Relaxed structures: I4/mmm In(001) on Fm-3m HfC(100)

1 cell of In(001) on 1 of HfC(100), with [010] along [011]; the film is strained by −1.0% and −1.0% in the plane and +2.4% along its normal. The learned potential PET-MAD placed the film on the substrate, for up to three pairs of terminations. DFT then relaxed up to 6 Å on each side of the interface, with the rest of the substrate held and the rest of the film rigid, and the same atoms of each slab alone.

The interface (C5Hf5In5), relaxed in r2SCAN+rVV10:
15
Lattice="3.2753 0 0 0 3.2753 0 0 0 34.56" pbc="T T F"
C 1.636 1.635 6.601
Hf 3.275 0 6.682
Hf 1.638 1.639 8.94
C 3.273 3.273 8.886
Hf 0 0 11.218
C 1.638 1.638 11.218
Hf 1.638 1.638 13.506
C 0.001 0 13.559
Hf 0.001 0 15.771
C 1.639 1.637 15.826
In 1.645 1.638 18.191
In 1.591 0.006 21.052
In 3.202 1.646 23.602
In 1.564 0 25.977
In 3.202 1.642 28.369

The strained slab of I4/mmm In(001) alone (In5), relaxed in r2SCAN+rVV10:
5
Lattice="3.2753 0 0 0 3.2753 0 0 0 23.04" pbc="T T F"
In 3.215 1.648 6.489
In 1.578 0.011 9.034
In 3.217 1.65 11.52
In 1.579 0.003 13.895
In 3.217 1.645 16.287
